Relaxed structures from a DFT study of atomic H adsorbed on Mo(110) precovered with 9.1 C per nm²

They can include metastable forms and reference structures, such as a clean host or a free molecule. Learned potentials proposed many of the starting structures, and made any amorphous part.

A slab (C16Mo100), relaxed in rev-vdW-DF2 with the first 50 atoms held:
116
Lattice="13.6343 0 0 -4.5448 12.8545 0 0 0 22.5" pbc="T T F"
Mo 0 0 6
Mo 2.727 0 6
Mo 5.454 0 6
Mo 8.181 0 6
Mo 10.907 0 6
Mo -0.909 2.571 6
Mo 1.818 2.571 6
Mo 4.545 2.571 6
Mo 7.272 2.571 6
Mo 9.998 2.571 6
Mo -1.818 5.142 6
Mo 0.909 5.142 6
Mo 3.636 5.142 6
Mo 6.363 5.142 6
Mo 9.089 5.142 6
Mo -2.727 7.713 6
Mo 0 7.713 6
Mo 2.727 7.713 6
Mo 5.454 7.713 6
Mo 8.181 7.713 6
Mo -3.636 10.284 6
Mo -0.909 10.284 6
Mo 1.818 10.284 6
Mo 4.545 10.284 6
Mo 7.272 10.284 6
Mo 0.909 1.286 8.226
Mo 3.636 1.286 8.226
Mo 6.363 1.286 8.226
Mo 9.089 1.286 8.226
Mo 11.816 1.286 8.226
Mo 0 3.856 8.226
Mo 2.727 3.856 8.226
Mo 5.454 3.856 8.226
Mo 8.181 3.856 8.226
Mo 10.907 3.856 8.226
Mo -0.909 6.427 8.226
Mo 1.818 6.427 8.226
Mo 4.545 6.427 8.226
Mo 7.272 6.427 8.226
Mo 9.999 6.427 8.226
Mo -1.818 8.998 8.226
Mo 0.909 8.998 8.226
Mo 3.636 8.998 8.226
Mo 6.363 8.998 8.226
Mo 9.089 8.998 8.226
Mo -2.727 11.569 8.226
Mo 0 11.569 8.226
Mo 2.727 11.569 8.226
Mo 5.454 11.569 8.226
Mo 8.181 11.569 8.226
Mo 10.865 0.003 10.359
Mo 3.645 5.096 10.407
Mo 0.947 5.157 10.443
Mo 6.423 5.157 10.433
Mo 0.062 7.74 10.418
Mo 2.733 7.696 10.36
Mo 5.472 7.677 10.423
Mo 1.768 10.319 10.436
Mo 9.958 10.26 10.425
Mo 2.737 0.007 10.461
Mo -0.88 2.628 10.493
Mo 1.845 2.57 10.485
Mo 4.614 2.553 10.536
Mo 7.341 2.574 10.458
Mo 10.028 2.576 10.504
Mo -1.787 5.224 10.548
Mo 9.142 5.158 10.487
Mo 8.15 7.667 10.456
Mo -2.71 7.776 10.475
Mo 4.447 10.242 10.453
Mo -0.974 10.299 10.458
Mo 7.189 10.277 10.455
Mo 0.935 12.827 10.544
Mo 3.639 12.83 10.473
Mo 9.089 12.836 10.473
C 3.849 8.514 11.914
Mo 4.474 6.409 12.537
Mo 11.812 0.927 12.585
Mo 6.485 1.501 12.645
Mo 5.762 4.206 12.623
Mo 10.089 6.482 12.649
Mo 8.742 9.041 12.58
C 7.251 10.467 12.575
C 8.881 12.587 12.564
Mo 0.931 1.551 12.707
Mo 2.934 3.68 12.665
Mo 1.963 6.383 12.72
Mo -0.664 7.117 12.743
Mo 1.498 8.886 12.705
Mo 5.816 8.979 12.708
Mo -0.157 10.932 12.742
Mo 2.7 11.44 12.686
Mo 5.485 11.598 12.658
Mo -2.946 11.66 12.748
Mo 3.715 0.806 12.822
Mo 9.111 1.263 12.802
Mo 10.972 3.586 12.79
Mo 8.306 4.051 12.792
Mo 0.063 4.369 12.765
C -0.84 2.629 12.945
C 4.68 2.557 12.913
C -1.734 5.407 12.914
C 0.982 12.612 12.943
Mo 7.17 6.674 13.025
Mo -2.287 9.137 12.958
C -0.358 9.017 13.576
C 4.286 10.35 13.706
C 1.736 4.781 13.825
C 8.663 5.738 13.84
C 2.159 0.43 13.886
C 9.479 2.802 13.9
C 5.426 7.39 14.024
C 9.817 10.178 13.974
Mo 8.104 11.475 13.994
C 6.349 12.77 14.029
Mo 3.629 8.582 14.092

A slab (C16Mo100), relaxed in rev-vdW-DF2 with the first 50 atoms held:
116
Lattice="13.6343 0 0 -4.5448 12.8545 0 0 0 22.5" pbc="T T F"
Mo 0 0 6
Mo 2.727 0 6
Mo 5.454 0 6
Mo 8.181 0 6
Mo 10.907 0 6
Mo -0.909 2.571 6
Mo 1.818 2.571 6
Mo 4.545 2.571 6
Mo 7.272 2.571 6
Mo 9.998 2.571 6
Mo -1.818 5.142 6
Mo 0.909 5.142 6
Mo 3.636 5.142 6
Mo 6.363 5.142 6
Mo 9.089 5.142 6
Mo -2.727 7.713 6
Mo 0 7.713 6
Mo 2.727 7.713 6
Mo 5.454 7.713 6
Mo 8.181 7.713 6
Mo -3.636 10.284 6
Mo -0.909 10.284 6
Mo 1.818 10.284 6
Mo 4.545 10.284 6
Mo 7.272 10.284 6
Mo 0.909 1.286 8.226
Mo 3.636 1.286 8.226
Mo 6.363 1.286 8.226
Mo 9.089 1.286 8.226
Mo 11.816 1.286 8.226
Mo 0 3.856 8.226
Mo 2.727 3.856 8.226
Mo 5.454 3.856 8.226
Mo 8.181 3.856 8.226
Mo 10.907 3.856 8.226
Mo -0.909 6.427 8.226
Mo 1.818 6.427 8.226
Mo 4.545 6.427 8.226
Mo 7.272 6.427 8.226
Mo 9.999 6.427 8.226
Mo -1.818 8.998 8.226
Mo 0.909 8.998 8.226
Mo 3.636 8.998 8.226
Mo 6.363 8.998 8.226
Mo 9.089 8.998 8.226
Mo -2.727 11.569 8.226
Mo 0 11.569 8.226
Mo 2.727 11.569 8.226
Mo 5.454 11.569 8.226
Mo 8.181 11.569 8.226
Mo 6.311 12.852 10.342
Mo 2.741 0.015 10.449
Mo 3.643 5.081 10.4
Mo 0.947 5.16 10.444
Mo 6.403 5.159 10.402
Mo 0.048 7.743 10.442
Mo 2.73 7.695 10.365
Mo 5.473 7.667 10.42
Mo -0.983 10.306 10.448
Mo 1.776 10.318 10.433
Mo 9.966 10.282 10.41
Mo 4.608 2.534 10.528
Mo -0.891 2.629 10.488
Mo 1.839 2.57 10.488
Mo 7.331 2.574 10.476
Mo 10.031 2.583 10.514
Mo -1.782 5.217 10.534
Mo 9.123 5.177 10.46
Mo 8.144 7.696 10.473
Mo -2.731 7.778 10.501
Mo 4.461 10.23 10.463
Mo 7.218 10.261 10.471
Mo 0.945 12.824 10.54
Mo 3.646 12.841 10.488
Mo 9.087 12.841 10.466
C 3.874 8.479 11.916
Mo 11.8 0.94 12.545
Mo 4.477 6.373 12.53
C 8.88 12.598 12.537
Mo 8.256 4.056 12.633
Mo 5.76 4.159 12.622
Mo 10.135 6.433 12.618
C 7.258 10.46 12.622
Mo 5.492 11.577 12.628
Mo 6.509 1.485 12.669
Mo 0.916 1.565 12.714
Mo 2.941 3.668 12.665
Mo 1.967 6.359 12.726
Mo 1.524 8.87 12.712
Mo 5.842 8.95 12.718
Mo 8.787 9.068 12.733
Mo -0.126 10.922 12.73
Mo 2.724 11.432 12.686
Mo -2.939 11.682 12.743
Mo 3.73 0.785 12.815
Mo 10.909 3.609 12.808
Mo 0.054 4.35 12.766
Mo -0.658 7.12 12.768
C 4.681 2.528 12.943
C -0.881 2.63 12.947
C -1.719 5.385 12.915
Mo -2.234 9.184 12.921
C 1.006 12.602 12.945
Mo 9.192 1.249 12.958
Mo 7.194 6.612 12.955
C -0.322 9.015 13.587
C 4.318 10.316 13.683
C 1.719 4.746 13.826
C 8.785 7.318 13.788
C 2.154 0.492 13.88
C 9.319 2.912 13.911
C 5.438 7.347 14
C 9.852 10.297 13.997
Mo 8.077 11.562 13.998
C 6.273 12.826 14.021
Mo 3.66 8.547 14.089

A slab (C16Mo100), relaxed in rev-vdW-DF2 with the first 50 atoms held:
116
Lattice="13.6343 0 0 -4.5448 12.8545 0 0 0 22.5" pbc="T T F"
Mo 0 0 6
Mo 2.727 0 6
Mo 5.454 0 6
Mo 8.181 0 6
Mo 10.907 0 6
Mo -0.909 2.571 6
Mo 1.818 2.571 6
Mo 4.545 2.571 6
Mo 7.272 2.571 6
Mo 9.998 2.571 6
Mo -1.818 5.142 6
Mo 0.909 5.142 6
Mo 3.636 5.142 6
Mo 6.363 5.142 6
Mo 9.089 5.142 6
Mo -2.727 7.713 6
Mo 0 7.713 6
Mo 2.727 7.713 6
Mo 5.454 7.713 6
Mo 8.181 7.713 6
Mo -3.636 10.284 6
Mo -0.909 10.284 6
Mo 1.818 10.284 6
Mo 4.545 10.284 6
Mo 7.272 10.284 6
Mo 0.909 1.286 8.226
Mo 3.636 1.286 8.226
Mo 6.363 1.286 8.226
Mo 9.089 1.286 8.226
Mo 11.816 1.286 8.226
Mo 0 3.856 8.226
Mo 2.727 3.856 8.226
Mo 5.454 3.856 8.226
Mo 8.181 3.856 8.226
Mo 10.907 3.856 8.226
Mo -0.909 6.427 8.226
Mo 1.818 6.427 8.226
Mo 4.545 6.427 8.226
Mo 7.272 6.427 8.226
Mo 9.999 6.427 8.226
Mo -1.818 8.998 8.226
Mo 0.909 8.998 8.226
Mo 3.636 8.998 8.226
Mo 6.363 8.998 8.226
Mo 9.089 8.998 8.226
Mo -2.727 11.569 8.226
Mo 0 11.569 8.226
Mo 2.727 11.569 8.226
Mo 5.454 11.569 8.226
Mo 8.181 11.569 8.226
Mo 2.719 0.013 10.406
Mo 1.841 2.584 10.422
Mo 3.65 5.118 10.446
Mo 0.942 5.157 10.445
Mo 2.745 7.73 10.388
Mo 5.462 7.68 10.382
Mo 8.169 7.67 10.45
Mo -0.981 10.3 10.421
Mo 1.739 10.312 10.428
Mo 7.246 10.261 10.443
Mo 9.987 10.279 10.405
Mo 6.326 12.831 10.414
Mo -0.896 2.608 10.495
Mo 4.577 2.566 10.531
Mo 7.302 2.57 10.452
Mo 10.021 2.555 10.493
Mo 6.39 5.149 10.488
Mo 9.114 5.149 10.46
Mo -1.764 5.198 10.537
Mo -2.731 7.742 10.499
Mo 0.045 7.744 10.453
Mo 4.473 10.273 10.466
Mo 0.905 12.843 10.521
Mo 3.651 12.824 10.481
Mo 9.067 12.84 10.476
C 3.948 8.676 11.899
C 7.398 10.503 12.544
Mo 11.837 0.831 12.646
Mo 6.431 1.519 12.62
Mo 1 1.576 12.568
Mo 10.11 6.323 12.624
Mo 4.412 6.569 12.557
Mo 6.054 8.926 12.555
Mo -2.893 11.585 12.598
Mo 3.644 0.783 12.675
Mo 9.085 1.233 12.727
Mo 2.874 3.608 12.698
Mo 8.295 3.935 12.741
Mo 1.933 6.314 12.71
Mo 1.69 8.873 12.749
Mo 8.862 8.996 12.707
Mo -0.122 10.882 12.72
Mo 2.627 11.543 12.691
C 9.023 12.651 12.687
Mo 10.956 3.533 12.793
Mo 5.648 4.23 12.765
Mo 0.053 4.322 12.788
Mo -0.62 7.084 12.774
C 4.603 2.515 12.941
C -0.829 2.564 12.855
C -1.718 5.352 12.924
Mo -2.145 9.106 12.86
Mo 5.461 11.475 12.944
C 0.893 12.639 12.932
Mo 7.135 6.606 13.318
C -0.209 8.987 13.558
C 8.899 7.31 13.831
C 9.494 2.738 13.897
C 1.716 4.721 13.863
Mo 3.946 9.082 14
C 10.004 10.229 13.96
Mo 8.25 11.418 14.024
C 7.082 4.78 14.053
C 5.471 7.572 14.072
C 3.918 11.03 14.139
C 6.521 12.628 14.153

A slab (C16Mo100), relaxed in rev-vdW-DF2 with the first 50 atoms held:
116
Lattice="13.6343 0 0 -4.5448 12.8545 0 0 0 22.5" pbc="T T F"
Mo 0 0 6
Mo 2.727 0 6
Mo 5.454 0 6
Mo 8.181 0 6
Mo 10.907 0 6
Mo -0.909 2.571 6
Mo 1.818 2.571 6
Mo 4.545 2.571 6
Mo 7.272 2.571 6
Mo 9.998 2.571 6
Mo -1.818 5.142 6
Mo 0.909 5.142 6
Mo 3.636 5.142 6
Mo 6.363 5.142 6
Mo 9.089 5.142 6
Mo -2.727 7.713 6
Mo 0 7.713 6
Mo 2.727 7.713 6
Mo 5.454 7.713 6
Mo 8.181 7.713 6
Mo -3.636 10.284 6
Mo -0.909 10.284 6
Mo 1.818 10.284 6
Mo 4.545 10.284 6
Mo 7.272 10.284 6
Mo 0.909 1.286 8.226
Mo 3.636 1.286 8.226
Mo 6.363 1.286 8.226
Mo 9.089 1.286 8.226
Mo 11.816 1.286 8.226
Mo 0 3.856 8.226
Mo 2.727 3.856 8.226
Mo 5.454 3.856 8.226
Mo 8.181 3.856 8.226
Mo 10.907 3.856 8.226
Mo -0.909 6.427 8.226
Mo 1.818 6.427 8.226
Mo 4.545 6.427 8.226
Mo 7.272 6.427 8.226
Mo 9.999 6.427 8.226
Mo -1.818 8.998 8.226
Mo 0.909 8.998 8.226
Mo 3.636 8.998 8.226
Mo 6.363 8.998 8.226
Mo 9.089 8.998 8.226
Mo -2.727 11.569 8.226
Mo 0 11.569 8.226
Mo 2.727 11.569 8.226
Mo 5.454 11.569 8.226
Mo 8.181 11.569 8.226
Mo -0.925 2.635 10.379
Mo 1.789 2.581 10.362
Mo 0.923 5.134 10.369
Mo 9.136 5.177 10.448
Mo 0.114 7.734 10.393
Mo 5.473 7.656 10.449
Mo 8.144 7.666 10.405
Mo -1.016 10.232 10.38
Mo 4.547 10.23 10.379
Mo 7.258 10.305 10.388
Mo 0.851 12.775 10.406
Mo 2.727 0.012 10.5
Mo 8.135 0.014 10.473
Mo 10.864 0 10.489
Mo 0.019 0.067 10.524
Mo 4.559 2.477 10.523
Mo 7.286 2.588 10.51
Mo 10.025 2.616 10.489
Mo 3.661 5.101 10.524
Mo 6.397 5.141 10.514
Mo -1.807 5.247 10.489
Mo 2.814 7.696 10.469
Mo -2.734 7.759 10.502
Mo 1.872 10.313 10.502
Mo 9.92 10.309 10.586
C -0.48 8.953 12.129
C 3.372 9.64 12.136
Mo 8.789 8.75 12.54
C 0.095 0.473 12.643
Mo 9.12 1.38 12.623
Mo 12.014 1.515 12.613
Mo 5.529 3.906 12.617
Mo 0.056 4 12.569
Mo 1.879 6.026 12.643
Mo -0.794 6.734 12.585
Mo 6.28 9.106 12.564
Mo -0.144 11.176 12.598
Mo 4.932 11.329 12.646
Mo 7.913 11.524 12.619
C 3.341 12.586 12.621
Mo 6.164 0.943 12.693
C 4.413 2.133 12.737
Mo 2.639 3.094 12.688
Mo 11.099 3.992 12.721
Mo 8.44 4.162 12.698
Mo 1.501 8.787 12.722
C 7.312 2.569 12.847
C 3.621 4.862 12.771
Mo 4.491 6.684 12.761
Mo 10.078 6.51 12.91
Mo -2.853 12.152 12.909
C 6.226 12.825 12.878
Mo 7.121 6.586 13.024
C 9.735 10.469 12.997
Mo -2.225 9.17 13.094
Mo 2.298 11.152 13.565
C 2.754 7.491 13.782
Mo 3.638 0.625 13.915
C 12.58 2.966 13.945
C 8.594 5.695 13.984
C -2.141 7.422 13.98
C 5.726 7.811 14.017
Mo 0.765 1.736 14.069
Mo 3.972 8.991 14.091
C 0.795 12.404 14.095
C 1.925 0.366 14.835

A slab (C16HMo100), relaxed in rev-vdW-DF2 with the first 50 atoms held:
117
Lattice="13.6343 0 0 -4.5448 12.8545 0 0 0 22.5" pbc="T T F"
Mo 0 0 6
Mo 2.727 0 6
Mo 5.454 0 6
Mo 8.181 0 6
Mo 10.907 0 6
Mo -0.909 2.571 6
Mo 1.818 2.571 6
Mo 4.545 2.571 6
Mo 7.272 2.571 6
Mo 9.998 2.571 6
Mo -1.818 5.142 6
Mo 0.909 5.142 6
Mo 3.636 5.142 6
Mo 6.363 5.142 6
Mo 9.089 5.142 6
Mo -2.727 7.713 6
Mo 0 7.713 6
Mo 2.727 7.713 6
Mo 5.454 7.713 6
Mo 8.181 7.713 6
Mo -3.636 10.284 6
Mo -0.909 10.284 6
Mo 1.818 10.284 6
Mo 4.545 10.284 6
Mo 7.272 10.284 6
Mo 0.909 1.286 8.226
Mo 3.636 1.286 8.226
Mo 6.363 1.286 8.226
Mo 9.089 1.286 8.226
Mo 11.816 1.286 8.226
Mo 0 3.856 8.226
Mo 2.727 3.856 8.226
Mo 5.454 3.856 8.226
Mo 8.181 3.856 8.226
Mo 10.907 3.856 8.226
Mo -0.909 6.427 8.226
Mo 1.818 6.427 8.226
Mo 4.545 6.427 8.226
Mo 7.272 6.427 8.226
Mo 9.999 6.427 8.226
Mo -1.818 8.998 8.226
Mo 0.909 8.998 8.226
Mo 3.636 8.998 8.226
Mo 6.363 8.998 8.226
Mo 9.089 8.998 8.226
Mo -2.727 11.569 8.226
Mo 0 11.569 8.226
Mo 2.727 11.569 8.226
Mo 5.454 11.569 8.226
Mo 8.181 11.569 8.226
Mo -0.937 10.241 10.296
Mo 1.801 2.538 10.433
Mo 9.97 2.588 10.41
Mo 12.691 2.585 10.446
Mo 9.114 5.172 10.446
Mo 5.457 7.663 10.438
Mo 0.063 7.754 10.399
Mo 1.852 10.33 10.353
Mo 4.528 10.274 10.426
Mo 7.231 10.294 10.37
Mo 0.931 12.796 10.367
Mo 0 0.058 10.477
Mo 4.544 2.444 10.526
Mo 7.278 2.561 10.506
Mo 6.373 5.131 10.501
Mo -1.791 5.211 10.527
Mo 0.938 5.192 10.455
Mo 2.789 7.744 10.468
Mo 8.159 7.687 10.475
Mo -2.753 7.792 10.532
Mo 9.895 10.35 10.528
Mo 3.606 12.828 10.488
Mo 10.867 0.024 10.561
Mo 3.619 5.072 10.574
Mo -1.782 12.727 10.551
C 4.047 8.922 12.034
C 0.637 1.936 12.111
C -0.156 9.195 12.201
Mo 0.255 11.245 12.519
Mo 6.159 0.972 12.642
Mo 9.17 1.32 12.593
Mo 10.906 3.499 12.65
Mo 5.547 3.88 12.613
Mo -0.081 4.045 12.623
Mo -0.802 7.139 12.64
Mo 1.774 8.657 12.648
Mo 8.981 8.849 12.617
Mo 6.287 9.053 12.575
Mo 7.756 11.448 12.645
Mo 8.385 4.127 12.715
Mo -2.149 9.999 12.652
Mo 5.03 11.275 12.738
Mo 12.293 1.364 12.828
C 4.439 2.025 12.833
Mo 2.69 3.031 12.801
C 3.699 4.828 12.765
Mo 10.131 6.204 12.778
Mo 4.414 6.741 12.78
C -1.533 12.182 12.777
C 10.769 0.03 12.939
C 7.364 2.482 12.876
C -1.681 5.27 12.877
C -2.703 8.047 12.861
Mo -3.455 12.684 12.897
Mo 7.102 6.549 12.971
C 9.594 10.742 13.145
Mo 1.901 5.722 13.244
Mo 2.668 11.276 13.206
C 8.575 5.766 13.956
C 2.755 7.434 13.986
Mo 3.899 0.524 14.065
C 5.758 7.721 14.054
C 1.136 12.419 14.12
C 1.334 4.06 14.229
Mo 4.075 8.992 14.187
Mo 0.768 2.117 14.299
H 2.911 10.394 14.838

A slab (C16HMo100), relaxed in rev-vdW-DF2 with the first 50 atoms held:
117
Lattice="13.6343 0 0 -4.5448 12.8545 0 0 0 22.5" pbc="T T F"
Mo 0 0 6
Mo 2.727 0 6
Mo 5.454 0 6
Mo 8.181 0 6
Mo 10.907 0 6
Mo -0.909 2.571 6
Mo 1.818 2.571 6
Mo 4.545 2.571 6
Mo 7.272 2.571 6
Mo 9.998 2.571 6
Mo -1.818 5.142 6
Mo 0.909 5.142 6
Mo 3.636 5.142 6
Mo 6.363 5.142 6
Mo 9.089 5.142 6
Mo -2.727 7.713 6
Mo 0 7.713 6
Mo 2.727 7.713 6
Mo 5.454 7.713 6
Mo 8.181 7.713 6
Mo -3.636 10.284 6
Mo -0.909 10.284 6
Mo 1.818 10.284 6
Mo 4.545 10.284 6
Mo 7.272 10.284 6
Mo 0.909 1.286 8.226
Mo 3.636 1.286 8.226
Mo 6.363 1.286 8.226
Mo 9.089 1.286 8.226
Mo 11.816 1.286 8.226
Mo 0 3.856 8.226
Mo 2.727 3.856 8.226
Mo 5.454 3.856 8.226
Mo 8.181 3.856 8.226
Mo 10.907 3.856 8.226
Mo -0.909 6.427 8.226
Mo 1.818 6.427 8.226
Mo 4.545 6.427 8.226
Mo 7.272 6.427 8.226
Mo 9.999 6.427 8.226
Mo -1.818 8.998 8.226
Mo 0.909 8.998 8.226
Mo 3.636 8.998 8.226
Mo 6.363 8.998 8.226
Mo 9.089 8.998 8.226
Mo -2.727 11.569 8.226
Mo 0 11.569 8.226
Mo 2.727 11.569 8.226
Mo 5.454 11.569 8.226
Mo 8.181 11.569 8.226
Mo -0.916 10.236 10.303
Mo 1.781 2.558 10.396
Mo 12.686 2.626 10.431
Mo 0.898 5.166 10.358
Mo 9.11 5.155 10.446
Mo 2.785 7.644 10.435
Mo 5.454 7.656 10.431
Mo 4.546 10.226 10.394
Mo 1.912 10.275 10.428
Mo 7.247 10.303 10.378
Mo 0.913 12.767 10.372
Mo 8.143 -0.001 10.496
Mo 10.864 0.021 10.521
Mo 0.005 0.083 10.509
Mo 7.27 2.56 10.518
Mo 10.008 2.604 10.49
Mo 3.632 5.058 10.524
Mo 6.363 5.118 10.516
Mo -1.813 5.251 10.515
Mo 8.16 7.682 10.454
Mo -2.758 7.806 10.508
Mo 0.075 7.756 10.469
Mo 9.908 10.338 10.473
Mo 4.533 2.43 10.553
Mo -1.787 12.701 10.591
C 0.618 1.883 12.045
C -0.306 9.189 12.22
C 3.385 9.805 12.283
Mo 0.037 4.052 12.546
Mo 6.31 9.091 12.534
Mo 9.16 1.38 12.648
Mo 5.473 3.848 12.628
Mo -0.897 6.919 12.565
Mo 8.958 8.908 12.627
Mo -2.242 10.051 12.638
Mo 0.184 11.274 12.574
Mo 7.734 11.473 12.643
Mo 6.166 0.916 12.716
Mo 12.166 1.464 12.727
Mo 11.063 3.881 12.749
Mo 8.377 4.126 12.721
Mo 1.856 6.012 12.664
Mo 9.942 6.319 12.728
Mo 1.632 8.821 12.742
Mo 4.903 11.35 12.677
C 3.333 12.597 12.672
C 4.352 2.036 12.792
Mo 2.611 3.087 12.766
C 3.595 4.837 12.78
Mo 4.46 6.67 12.755
C -2.702 8.051 12.822
C -1.626 12.199 12.757
C 10.777 0.023 12.93
C 7.286 2.536 12.884
Mo 7.064 6.573 12.881
Mo -3.555 12.708 12.975
C 9.518 10.759 13.335
C 2.791 7.493 13.816
Mo 2.43 11.262 13.91
Mo 3.709 0.619 14.028
C 12.51 3.096 14.04
C 8.488 5.726 13.95
C 5.721 7.8 13.984
Mo 0.71 2.101 14.234
Mo 4.053 8.991 14.169
C 0.864 12.508 14.32
H 3.128 10.199 15.31

A slab (C16HMo100), relaxed in rev-vdW-DF2 with the first 50 atoms held:
117
Lattice="13.6343 0 0 -4.5448 12.8545 0 0 0 22.5" pbc="T T F"
Mo 0 0 6
Mo 2.727 0 6
Mo 5.454 0 6
Mo 8.181 0 6
Mo 10.907 0 6
Mo -0.909 2.571 6
Mo 1.818 2.571 6
Mo 4.545 2.571 6
Mo 7.272 2.571 6
Mo 9.998 2.571 6
Mo -1.818 5.142 6
Mo 0.909 5.142 6
Mo 3.636 5.142 6
Mo 6.363 5.142 6
Mo 9.089 5.142 6
Mo -2.727 7.713 6
Mo 0 7.713 6
Mo 2.727 7.713 6
Mo 5.454 7.713 6
Mo 8.181 7.713 6
Mo -3.636 10.284 6
Mo -0.909 10.284 6
Mo 1.818 10.284 6
Mo 4.545 10.284 6
Mo 7.272 10.284 6
Mo 0.909 1.286 8.226
Mo 3.636 1.286 8.226
Mo 6.363 1.286 8.226
Mo 9.089 1.286 8.226
Mo 11.816 1.286 8.226
Mo 0 3.856 8.226
Mo 2.727 3.856 8.226
Mo 5.454 3.856 8.226
Mo 8.181 3.856 8.226
Mo 10.907 3.856 8.226
Mo -0.909 6.427 8.226
Mo 1.818 6.427 8.226
Mo 4.545 6.427 8.226
Mo 7.272 6.427 8.226
Mo 9.999 6.427 8.226
Mo -1.818 8.998 8.226
Mo 0.909 8.998 8.226
Mo 3.636 8.998 8.226
Mo 6.363 8.998 8.226
Mo 9.089 8.998 8.226
Mo -2.727 11.569 8.226
Mo 0 11.569 8.226
Mo 2.727 11.569 8.226
Mo 5.454 11.569 8.226
Mo 8.181 11.569 8.226
Mo 0.978 5.078 10.293
Mo -0.892 10.275 10.322
Mo 1.795 2.519 10.41
Mo -0.926 2.636 10.423
Mo 7.263 2.552 10.444
Mo 2.766 7.655 10.428
Mo 5.462 7.662 10.445
Mo 4.513 10.22 10.406
Mo 1.872 10.273 10.369
Mo 7.212 10.288 10.382
Mo 0.92 12.813 10.415
Mo 10.853 0.038 10.492
Mo 13.599 0.084 10.502
Mo 10.021 2.632 10.482
Mo 3.649 5.083 10.513
Mo 6.372 5.122 10.503
Mo 9.069 5.171 10.46
Mo 0.061 7.746 10.542
Mo 8.17 7.699 10.47
Mo -2.743 7.838 10.507
Mo 9.913 10.357 10.481
Mo 3.577 12.823 10.48
Mo 4.551 2.478 10.562
Mo -1.794 12.743 10.559
Mo -1.815 5.306 10.683
C -0.133 5.987 11.838
C 0.486 1.951 12.086
C -0.181 9.342 12.316
Mo 9.122 1.138 12.557
Mo 8.248 3.848 12.637
Mo -0.084 4.039 12.619
Mo 5.441 4.022 12.606
Mo 1.872 6.232 12.609
Mo 6.306 9.038 12.56
Mo 8.955 8.971 12.646
Mo 0.254 11.438 12.605
Mo 7.73 11.5 12.57
Mo 6.24 1.072 12.725
C 10.18 2.874 12.68
Mo 2.579 3.191 12.744
Mo 9.958 6.425 12.661
Mo 1.872 9.204 12.729
Mo -2.205 10.165 12.674
Mo 4.828 11.18 12.725
Mo 11.934 1.656 12.758
C 4.429 2.204 12.839
C 3.543 4.951 12.755
Mo 4.557 6.723 12.767
C -1.596 12.282 12.765
C 3.248 12.481 12.84
Mo 7.264 6.46 12.93
Mo -0.952 7.505 12.907
Mo -3.524 12.811 12.919
C 6.188 12.777 12.87
C -2.811 8.232 13.129
C 9.535 10.868 13.257
C 2.961 7.728 13.64
Mo 11.015 4.247 13.714
C 8.885 5.267 13.893
Mo 3.71 0.783 14.003
C 5.886 7.673 14.043
Mo 2.408 11.371 14.219
Mo 0.763 2.094 14.257
C -1.032 3.127 14.279
C 0.879 12.678 14.305
Mo 4.276 8.962 14.404
H 3.308 10.236 15.464

A slab (C16Mo100), relaxed in rev-vdW-DF2 with the first 50 atoms held:
116
Lattice="13.6343 0 0 -4.5448 12.8545 0 0 0 22.5" pbc="T T F"
Mo 0 0 6
Mo 2.727 0 6
Mo 5.454 0 6
Mo 8.181 0 6
Mo 10.907 0 6
Mo -0.909 2.571 6
Mo 1.818 2.571 6
Mo 4.545 2.571 6
Mo 7.272 2.571 6
Mo 9.998 2.571 6
Mo -1.818 5.142 6
Mo 0.909 5.142 6
Mo 3.636 5.142 6
Mo 6.363 5.142 6
Mo 9.089 5.142 6
Mo -2.727 7.713 6
Mo 0 7.713 6
Mo 2.727 7.713 6
Mo 5.454 7.713 6
Mo 8.181 7.713 6
Mo -3.636 10.284 6
Mo -0.909 10.284 6
Mo 1.818 10.284 6
Mo 4.545 10.284 6
Mo 7.272 10.284 6
Mo 0.909 1.286 8.226
Mo 3.636 1.286 8.226
Mo 6.363 1.286 8.226
Mo 9.089 1.286 8.226
Mo 11.816 1.286 8.226
Mo 0 3.856 8.226
Mo 2.727 3.856 8.226
Mo 5.454 3.856 8.226
Mo 8.181 3.856 8.226
Mo 10.907 3.856 8.226
Mo -0.909 6.427 8.226
Mo 1.818 6.427 8.226
Mo 4.545 6.427 8.226
Mo 7.272 6.427 8.226
Mo 9.999 6.427 8.226
Mo -1.818 8.998 8.226
Mo 0.909 8.998 8.226
Mo 3.636 8.998 8.226
Mo 6.363 8.998 8.226
Mo 9.089 8.998 8.226
Mo -2.727 11.569 8.226
Mo 0 11.569 8.226
Mo 2.727 11.569 8.226
Mo 5.454 11.569 8.226
Mo 8.181 11.569 8.226
Mo 0.977 5.079 10.297
Mo -0.892 10.278 10.319
Mo 1.79 2.52 10.407
Mo -0.93 2.636 10.422
Mo 7.264 2.554 10.439
Mo 2.768 7.66 10.437
Mo 5.465 7.662 10.44
Mo 4.517 10.214 10.408
Mo 1.865 10.259 10.384
Mo 7.214 10.287 10.381
Mo 0.92 12.813 10.403
Mo 10.85 0.035 10.495
Mo 13.595 0.086 10.502
Mo 10.017 2.625 10.487
Mo 3.651 5.087 10.509
Mo 6.373 5.119 10.498
Mo 9.072 5.171 10.46
Mo 0.062 7.744 10.544
Mo 8.175 7.698 10.468
Mo -2.738 7.837 10.504
Mo 9.912 10.357 10.483
Mo 3.576 12.822 10.486
Mo 4.545 2.48 10.559
Mo -1.796 12.745 10.562
Mo -1.812 5.305 10.679
C -0.135 5.99 11.846
C 0.481 1.948 12.084
C -0.171 9.353 12.302
Mo 9.114 1.129 12.572
Mo 8.249 3.841 12.64
Mo -0.088 4.037 12.62
Mo 5.452 4.021 12.604
Mo 1.875 6.236 12.608
Mo 6.309 9.034 12.556
Mo 8.965 8.968 12.644
Mo 0.267 11.453 12.6
Mo 7.724 11.495 12.573
Mo 6.236 1.1 12.712
C 10.175 2.861 12.681
Mo 2.575 3.204 12.735
C 3.552 4.956 12.748
Mo 9.972 6.423 12.662
Mo -2.198 10.172 12.67
Mo 4.825 11.179 12.733
Mo 11.929 1.647 12.759
C 4.417 2.207 12.806
Mo 4.576 6.713 12.764
Mo 1.876 9.226 12.786
C -1.595 12.28 12.77
C 3.214 12.452 12.758
Mo 7.278 6.457 12.919
Mo -0.937 7.521 12.912
Mo -3.528 12.812 12.918
C 6.183 12.77 12.892
C -2.801 8.234 13.129
C 9.536 10.865 13.248
C 2.981 7.722 13.626
Mo 11.01 4.237 13.713
C 8.9 5.259 13.891
Mo 3.697 0.8 13.991
C 5.944 7.637 14.064
Mo 2.376 11.401 14.179
Mo 0.767 2.093 14.255
C -1.033 3.119 14.278
C 0.874 12.739 14.315
Mo 4.344 8.904 14.374
